Relaxed structures from a DFT study of AlHMe2 adsorbed on hydroxylated α-Al2O3(0001), with 15.3 bridging OH per nm²

They can include metastable forms and reference structures, such as a clean host or a free molecule. Learned potentials proposed many of the starting structures, and made any amorphous part.

The free adsorbate (AlC2H7), relaxed in r2SCAN+rVV10:
10
AlC2H7
Al -0.494 -0.37 -0.333
H -1.624 -1.192 -1.096
C -0.989 0.649 1.251
H -1.872 1.269 1.072
H -0.193 1.298 1.622
H -1.263 -0.026 2.069
C 1.329 -0.409 -1.022
H 2.074 -0.08 -0.295
H 1.617 -1.4 -1.381
H 1.414 0.26 -1.887

A slab (Al50C2H28O84), relaxed in r2SCAN+rVV10 with the first 35 atoms held:
164
Lattice="12.5758 0 0 -6.2879 10.891 0 0 0 28" pbc="T T F"
Al 0.001 0 5
Al 8.085 1.556 5
Al 3.594 3.112 5
Al -0.897 4.668 5
Al 7.187 6.224 5
Al 2.696 7.78 5
Al -1.796 9.335 5
O 11.002 0.59 5.137
O 1.299 1.069 5.137
O 3.871 1.453 5.137
O 6.511 2.146 5.137
O 9.383 2.625 5.137
O -0.621 3.009 5.137
O 2.019 3.702 5.137
O 4.892 4.181 5.137
O 7.464 4.565 5.137
O -2.472 5.258 5.137
O 0.401 5.737 5.137
O 2.972 6.121 5.137
O 5.612 6.814 5.137
O -4.091 7.293 5.137
O -1.519 7.677 5.137
O 1.121 8.369 5.137
O 3.994 8.848 5.137
O 6.565 9.233 5.137
O -3.37 9.925 5.137
O -0.498 10.404 5.137
O 2.074 10.789 5.137
Al 5.391 1.038 6.002
Al 0.899 2.594 6.002
Al 8.984 4.149 6.002
Al 4.492 5.705 6.002
Al 0.001 7.261 6.002
Al -4.49 8.817 6.002
Al 3.594 10.373 6.002
Al 2.695 0.52 6.28
Al 10.779 2.075 6.28
Al 6.289 3.632 6.282
Al 1.798 5.187 6.28
Al -2.695 6.741 6.282
Al 5.391 8.298 6.282
Al 0.901 9.854 6.28
O 4.276 0.064 7.283
O 6.787 0.556 7.28
O 9.596 0.932 7.277
O -0.218 1.622 7.276
O 2.299 2.114 7.278
O 5.103 2.485 7.283
O 7.868 3.177 7.28
O 10.381 3.672 7.277
O 0.614 4.045 7.278
O 3.377 4.733 7.278
O 5.891 5.225 7.279
O 8.7 5.602 7.279
O -1.113 6.29 7.28
O 1.4 6.782 7.277
O 4.209 7.155 7.279
O 6.972 7.845 7.28
O -3.092 8.343 7.283
O -0.281 8.715 7.28
O 2.48 9.399 7.279
O 4.992 9.894 7.275
O -4.77 10.268 7.284
Al -1.791 9.335 8.142
Al 6.283 10.89 8.149
Al 8.087 1.554 8.152
Al 3.591 3.114 8.152
Al -0.899 4.668 8.152
Al 7.188 6.223 8.154
Al 2.7 7.776 8.152
Al 5.39 1.04 8.61
Al 0.89 2.602 8.605
Al 8.98 4.149 8.613
Al 4.492 5.702 8.614
Al 0.005 7.258 8.611
Al -4.493 8.82 8.617
Al 3.591 10.37 8.613
O 1.096 0.966 9.446
O 8.361 0.118 9.464
O 11.182 0.474 9.466
O 3.863 1.651 9.479
O 6.7 2.031 9.462
O 9.198 2.518 9.463
O -0.625 3.234 9.461
O 2.207 3.586 9.461
O 4.706 4.065 9.461
O 7.465 4.79 9.464
O -2.289 5.147 9.466
O 0.217 5.63 9.466
O 2.973 6.339 9.464
O 5.799 6.699 9.467
O 8.302 7.193 9.47
O -1.525 7.898 9.452
O 1.312 8.255 9.461
O 3.811 8.74 9.465
O 6.561 9.455 9.458
O -3.169 9.829 9.492
O -0.688 10.306 9.486
Al 2.644 0.529 10.358
Al 10.779 2.071 10.387
Al 6.296 3.628 10.391
Al 1.803 5.179 10.391
Al -2.696 6.737 10.392
Al 5.394 8.295 10.391
Al 0.918 9.847 10.393
Al 12.55 0.016 10.728
Al 8.066 1.575 10.724
Al 3.584 3.126 10.728
Al -0.92 4.687 10.722
Al 7.164 6.242 10.73
Al 2.68 7.793 10.724
Al -1.789 9.323 10.701
O 5.131 2.639 11.531
O -0.251 8.858 11.532
O -4.751 10.449 11.534
O 6.935 0.441 11.608
H 4.923 0.618 11.598
O 9.605 1.096 11.565
O -0.426 1.544 11.616
O 2.448 1.985 11.564
H 0.316 2.171 11.631
O 7.666 3.095 11.624
O -2.05 3.557 11.603
O 0.62 4.208 11.572
O 3.171 4.64 11.63
O 6.033 5.108 11.6
O 8.709 5.78 11.571
O -1.321 6.212 11.621
O 1.552 6.661 11.608
H -0.566 6.823 11.643
O 4.22 7.319 11.567
O 6.765 7.766 11.625
O -2.93 8.247 11.614
O 2.282 9.317 11.625
O 5.146 9.777 11.614
H 8.421 3.705 11.657
H 3.927 5.252 11.663
H 7.515 8.383 11.651
H 3.037 9.928 11.655
O -2.101 10.87 11.76
H -1.679 3.282 12.444
H 1.931 6.392 12.448
H 7.292 0.161 12.454
H 9.776 1.331 12.477
H 2.524 1.821 12.506
H 5.292 2.761 12.467
H 0.773 4.483 12.476
H 6.368 4.822 12.453
H 8.873 6.014 12.484
H 4.389 7.564 12.477
H -2.566 7.969 12.458
H -0.102 8.995 12.468
H 5.526 9.507 12.453
H -4.561 10.588 12.481
Al -2.246 10.806 13.657
H -3.861 10.739 13.872
H 5.803 1.793 14.142
H 4.183 2.517 14.15
H -1.455 8.246 14.101
C 4.751 1.612 14.396
C -1.268 9.268 14.446
H -0.177 9.407 14.436
H 4.719 1.539 15.489
H -1.533 9.269 15.511

A slab (Al50C2H28O84), relaxed in r2SCAN+rVV10 with the first 35 atoms held:
164
Lattice="12.5758 0 0 -6.2879 10.891 0 0 0 28" pbc="T T F"
Al 0.001 0 5
Al 8.085 1.556 5
Al 3.594 3.112 5
Al -0.897 4.668 5
Al 7.187 6.224 5
Al 2.696 7.78 5
Al -1.796 9.335 5
O 11.002 0.59 5.137
O 1.299 1.069 5.137
O 3.871 1.453 5.137
O 6.511 2.146 5.137
O 9.383 2.625 5.137
O -0.621 3.009 5.137
O 2.019 3.702 5.137
O 4.892 4.181 5.137
O 7.464 4.565 5.137
O -2.472 5.258 5.137
O 0.401 5.737 5.137
O 2.972 6.121 5.137
O 5.612 6.814 5.137
O -4.091 7.293 5.137
O -1.519 7.677 5.137
O 1.121 8.369 5.137
O 3.994 8.848 5.137
O 6.565 9.233 5.137
O -3.37 9.925 5.137
O -0.498 10.404 5.137
O 2.074 10.789 5.137
Al 5.391 1.038 6.002
Al 0.899 2.594 6.002
Al 8.984 4.149 6.002
Al 4.492 5.705 6.002
Al 0.001 7.261 6.002
Al -4.49 8.817 6.002
Al 3.594 10.373 6.002
Al 2.695 0.52 6.28
Al 10.779 2.075 6.28
Al 6.29 3.632 6.282
Al 1.798 5.188 6.28
Al -2.695 6.741 6.282
Al 5.39 8.298 6.282
Al 0.901 9.854 6.28
O 4.275 0.064 7.282
O 6.787 0.557 7.28
O 9.596 0.932 7.278
O -0.218 1.622 7.276
O 2.299 2.114 7.278
O 5.103 2.485 7.282
O 7.868 3.177 7.28
O 10.381 3.671 7.277
O 0.614 4.045 7.278
O 3.377 4.732 7.278
O 5.891 5.226 7.279
O 8.7 5.602 7.279
O -1.114 6.29 7.279
O 1.4 6.782 7.277
O 4.209 7.155 7.278
O 6.973 7.845 7.281
O -3.093 8.344 7.283
O -0.281 8.714 7.279
O 2.48 9.399 7.28
O 4.992 9.894 7.274
O -4.771 10.269 7.284
Al 3.591 3.114 8.15
Al -1.79 9.334 8.141
Al 6.283 10.889 8.147
Al 8.086 1.554 8.155
Al -0.9 4.668 8.152
Al 7.188 6.223 8.155
Al 2.699 7.776 8.153
Al 5.391 1.039 8.61
Al 0.89 2.602 8.605
Al 8.981 4.148 8.613
Al 4.492 5.703 8.613
Al 0.005 7.257 8.611
Al -4.493 8.82 8.617
Al 3.587 10.37 8.614
O 1.098 0.968 9.449
O -1.527 7.896 9.449
O 8.358 0.117 9.466
O 11.182 0.476 9.465
O 3.864 1.652 9.477
O 6.698 2.031 9.463
O 9.197 2.517 9.465
O -0.624 3.233 9.462
O 2.207 3.586 9.462
O 4.706 4.066 9.46
O 7.465 4.79 9.465
O -2.289 5.146 9.466
O 0.217 5.629 9.464
O 2.973 6.339 9.463
O 5.8 6.699 9.467
O 8.303 7.193 9.472
O 1.31 8.255 9.463
O 3.812 8.74 9.464
O 6.56 9.456 9.457
O -3.172 9.827 9.494
O -0.691 10.306 9.484
Al 2.651 0.531 10.358
Al 10.778 2.073 10.39
Al 6.296 3.626 10.391
Al 1.802 5.181 10.393
Al -2.695 6.736 10.393
Al 5.394 8.294 10.391
Al 0.913 9.844 10.406
Al 12.546 0.017 10.72
Al 8.064 1.57 10.728
Al 3.583 3.131 10.723
Al -0.918 4.687 10.722
Al 7.164 6.239 10.73
Al 2.679 7.795 10.725
Al -1.789 9.319 10.696
O 5.125 2.638 11.533
O -0.258 8.862 11.54
O -4.752 10.447 11.526
O 6.93 0.442 11.608
H 4.897 0.626 11.597
O 9.606 1.097 11.566
O -0.423 1.541 11.62
O 2.448 1.99 11.574
H 0.32 2.167 11.635
O 7.664 3.093 11.626
O -2.049 3.558 11.603
O 0.621 4.207 11.572
O 3.171 4.641 11.629
O 6.033 5.106 11.601
O 8.709 5.779 11.573
O -1.319 6.211 11.619
O 1.551 6.661 11.602
H -0.567 6.828 11.648
O 4.22 7.32 11.567
O 6.767 7.765 11.626
O -2.919 8.243 11.629
H 7.522 8.376 11.646
O 2.285 9.318 11.623
O 5.148 9.777 11.613
H 8.419 3.704 11.658
H 3.925 5.255 11.665
H 3.038 9.932 11.652
O -2.122 10.872 11.756
H -1.682 3.284 12.447
H 7.258 0.157 12.465
H 9.774 1.323 12.48
H 2.625 1.835 12.504
H 5.288 2.766 12.468
H 0.775 4.481 12.476
H 6.371 4.821 12.453
H 8.873 6.02 12.484
H 1.911 6.406 12.454
H 4.385 7.565 12.477
H -2.516 7.948 12.452
H -0.205 9.057 12.485
H 5.523 9.506 12.455
H -4.605 10.582 12.466
Al -2.15 10.718 13.665
H -1.098 9.509 13.939
H 5.798 1.811 14.118
H -4.38 9.316 14.055
H 4.137 2.428 14.182
H 1.554 0.142 14.325
C 4.769 1.557 14.4
C -3.948 10.267 14.385
H 4.773 1.471 15.493
H -3.762 10.153 15.461

A slab (Al50C2H28O84), relaxed in r2SCAN+rVV10 with the first 35 atoms held:
164
Lattice="12.5758 0 0 -6.2879 10.891 0 0 0 28" pbc="T T F"
Al 0.001 0 5
Al 8.085 1.556 5
Al 3.594 3.112 5
Al -0.897 4.668 5
Al 7.187 6.224 5
Al 2.696 7.78 5
Al -1.796 9.335 5
O 11.002 0.59 5.137
O 1.299 1.069 5.137
O 3.871 1.453 5.137
O 6.511 2.146 5.137
O 9.383 2.625 5.137
O -0.621 3.009 5.137
O 2.019 3.702 5.137
O 4.892 4.181 5.137
O 7.464 4.565 5.137
O -2.472 5.258 5.137
O 0.401 5.737 5.137
O 2.972 6.121 5.137
O 5.612 6.814 5.137
O -4.091 7.293 5.137
O -1.519 7.677 5.137
O 1.121 8.369 5.137
O 3.994 8.848 5.137
O 6.565 9.233 5.137
O -3.37 9.925 5.137
O -0.498 10.404 5.137
O 2.074 10.789 5.137
Al 5.391 1.038 6.002
Al 0.899 2.594 6.002
Al 8.984 4.149 6.002
Al 4.492 5.705 6.002
Al 0.001 7.261 6.002
Al -4.49 8.817 6.002
Al 3.594 10.373 6.002
Al 2.696 0.519 6.28
Al 10.779 2.074 6.28
Al 6.289 3.631 6.282
Al 1.798 5.187 6.28
Al -2.694 6.741 6.282
Al 5.39 8.299 6.282
Al 0.901 9.855 6.28
O 4.277 0.064 7.282
O 6.786 0.559 7.279
O 9.598 0.935 7.275
O -0.215 1.621 7.276
O 2.299 2.114 7.276
O 5.102 2.489 7.281
O 7.867 3.179 7.281
O 10.38 3.67 7.275
O 0.613 4.045 7.278
O 3.376 4.734 7.28
O 5.889 5.226 7.282
O 8.697 5.6 7.279
O -1.112 6.287 7.278
O 1.401 6.781 7.282
O 4.206 7.154 7.282
O 6.972 7.846 7.28
O -3.088 8.342 7.284
O -0.279 8.712 7.28
O 2.478 9.401 7.279
O 4.994 9.893 7.275
O -4.768 10.266 7.282
Al -0.902 4.664 8.147
Al 7.185 6.226 8.15
Al -1.787 9.336 8.147
Al 8.087 1.554 8.154
Al 3.59 3.113 8.151
Al 2.697 7.784 8.157
Al 6.288 10.887 8.151
Al 5.393 1.038 8.611
Al 0.89 2.592 8.605
Al 8.972 4.147 8.612
Al 4.489 5.709 8.613
Al 0.011 7.256 8.609
Al -4.483 8.819 8.616
Al 3.592 10.376 8.613
O 1.108 0.959 9.448
O 8.361 0.132 9.452
O 11.19 0.475 9.46
O 3.869 1.651 9.473
O 6.692 2.046 9.457
O 9.194 2.523 9.467
O -0.628 3.224 9.457
O 2.201 3.584 9.455
O 4.692 4.074 9.473
O 7.452 4.795 9.473
O -2.292 5.137 9.463
O 0.211 5.627 9.472
O 2.969 6.333 9.48
O 5.794 6.708 9.473
O 8.309 7.182 9.455
O -1.512 7.879 9.457
O 1.312 8.251 9.474
O 3.815 8.74 9.453
O 6.578 9.462 9.462
O -3.164 9.818 9.494
O -0.687 10.297 9.481
Al 2.667 0.514 10.364
Al 10.775 2.054 10.393
Al 6.275 3.636 10.384
Al 1.792 5.178 10.381
Al -2.69 6.722 10.391
Al 5.4 8.326 10.401
Al 0.931 9.872 10.399
Al -0.008 0.019 10.731
Al 8.06 1.6 10.73
Al 3.551 3.098 10.727
Al -0.932 4.646 10.714
Al 7.179 6.263 10.714
Al 2.72 7.796 10.73
Al -1.759 9.287 10.709
H 4.992 0.523 11.593
O 6.907 0.479 11.556
O 9.593 1.103 11.562
O -0.415 1.543 11.616
O 2.439 1.961 11.558
H 0.33 2.166 11.628
O 5.108 2.686 11.551
O 7.637 3.131 11.62
O 10.516 3.534 11.6
O 0.623 4.214 11.557
O 3.128 4.618 11.641
O 5.979 5.18 11.617
O 8.698 5.764 11.574
O -1.341 6.15 11.639
O 1.525 6.707 11.63
O 4.243 7.441 11.632
O 6.787 7.782 11.605
O -2.92 8.209 11.566
O -0.232 8.984 11.627
O 2.297 9.329 11.59
O 5.137 9.807 11.579
O -4.74 10.448 11.585
H 8.389 3.747 11.656
H 3.964 5.097 11.669
H -0.522 6.656 11.67
H 7.527 8.409 11.654
H 3.053 9.936 11.653
O -2.092 10.844 11.739
H 4.683 6.628 11.896
H 0.216 8.192 11.935
H 5.354 9.461 12.447
H 7.095 0.183 12.45
H 9.763 1.288 12.485
H 2.586 1.727 12.495
H 5.295 2.736 12.488
H -1.711 3.268 12.453
H 0.803 4.393 12.479
H 6.331 4.88 12.461
H 8.868 6.021 12.481
H 1.905 6.444 12.474
H -2.667 8.02 12.473
H -4.661 10.793 12.484
Al -2.247 10.789 13.647
H 2.722 0.867 13.818
H 6.097 1.595 13.999
H -1.892 8.252 14.238
H -3.637 8.609 14.165
C 5.681 0.679 14.428
C -2.655 9.019 14.425
H 0.202 10.827 14.433
H 5.483 0.898 15.484
H -2.666 9.152 15.513

The free adsorbate (AlC2H7), relaxed in r2SCAN+rVV10:
10
AlC2H7
Al -0.694 -0.056 -0.214
H -2.212 -0.223 -0.664
C 0.088 1.719 -0.027
H -0.583 2.531 -0.311
H 0.998 1.813 -0.627
H 0.397 1.896 1.008
C 0.351 -1.659 0.153
H -0.094 -2.237 0.969
H 0.361 -2.33 -0.712
H 1.389 -1.454 0.424
